Relaxed structures from a DFT study of the aqueous oxidation of the Ge-Ge bond of Ge(GeH3)2F-GeH3 (a cluster model of germanium) by peracetic acid; 3 further explicit waters, one-step oxidation

They can include metastable forms and fragments. Learned potentials proposed many of the starting structures.

The reactants' complex (2 C, 1 F, 4 Ge, 19 H and 6 O atoms, singlet), relaxed in B3LYP-D4 in a continuum of water:
32
pbc="F F F"
F 1.43 0.036 -4.078
Ge 0.667 0.046 -2.385
Ge -1.716 0.209 -2.915
Ge 1.492 -2.081 -1.498
Ge 1.69 2.07 -1.457
O -0.453 0.055 0.161
O -1.402 -0.97 0.454
C -0.983 -1.804 1.431
C -1.953 -2.93 1.608
O 0.054 -1.652 2.045
O -1.495 2.124 1.288
O 2.024 0.346 2.107
O 0.728 2.684 2.708
H -2.453 -1.085 -2.52
H -1.893 0.437 -4.431
H -2.345 1.393 -2.155
H 2.452 -1.832 -0.319
H 2.256 -2.822 -2.615
H 0.33 -2.97 -1.018
H 0.674 2.88 -0.633
H 2.2 2.943 -2.623
H 2.889 1.709 -0.556
H -0.894 0.883 0.568
H -1.52 -3.821 1.125
H -2.066 -3.137 2.681
H -2.925 -2.711 1.15
H -0.725 2.422 1.844
H -1.643 2.836 0.646
H 1.309 -0.308 1.947
H 2.43 0.485 1.237
H 1.229 1.846 2.535
H 0.613 2.719 3.67

The products' complex (2 C, 1 F, 4 Ge, 19 H and 6 O atoms, singlet), relaxed in B3LYP-D4 in a continuum of water:
32
pbc="F F F"
F 1.689 2.616 1.114
Ge 1.273 0.968 0.431
Ge 3.304 -0.341 0.855
Ge 0.349 1.505 -1.774
Ge 0.026 -0.079 3.265
O -0.104 0.559 1.549
O 0.824 -1.818 -0.476
C 0.268 -2.171 -1.514
C 0.981 -2.837 -2.655
O -1.02 -1.972 -1.729
O -1.934 2.64 1.357
O -3.733 1.376 -0.278
O -2.144 -0.82 0.286
H 3.875 -0.802 -0.495
H 2.965 -1.551 1.739
H 4.325 0.564 1.571
H 0.912 0.516 -2.806
H -1.184 1.426 -1.74
H 0.797 2.936 -2.123
H -1.156 0.567 3.997
H 1.39 0.368 3.809
H -0.096 -1.606 3.169
H -1.411 -0.342 0.742
H 2.008 -3.092 -2.371
H 0.434 -3.737 -2.972
H 0.998 -2.143 -3.511
H -1.451 3.372 0.945
H -1.264 1.923 1.456
H -2.77 -0.104 0.02
H -3.116 1.931 0.263
H -1.462 -1.5 -0.931
H -3.575 1.651 -1.193

A reactant or product on its own (1 F, 4 Ge, 9 H and 1 O atoms, singlet), relaxed in B3LYP-D4 in a continuum of water:
15
pbc="F F F"
F 2.092 0.136 -0.761
Ge 0.442 0.464 -0.051
Ge 0.473 -0.721 2.099
Ge 0.118 2.876 -0.299
O -0.634 -0.325 -1.254
Ge -0.955 -2.097 -1.521
H -0.972 -0.872 2.603
H 1.293 0.11 3.102
H 1.118 -2.104 1.909
H -1.299 3.236 0.178
H 0.291 3.248 -1.782
H 1.163 3.611 0.559
H -1.216 -2.74 -0.148
H 0.281 -2.702 -2.208
H -2.194 -2.12 -2.427
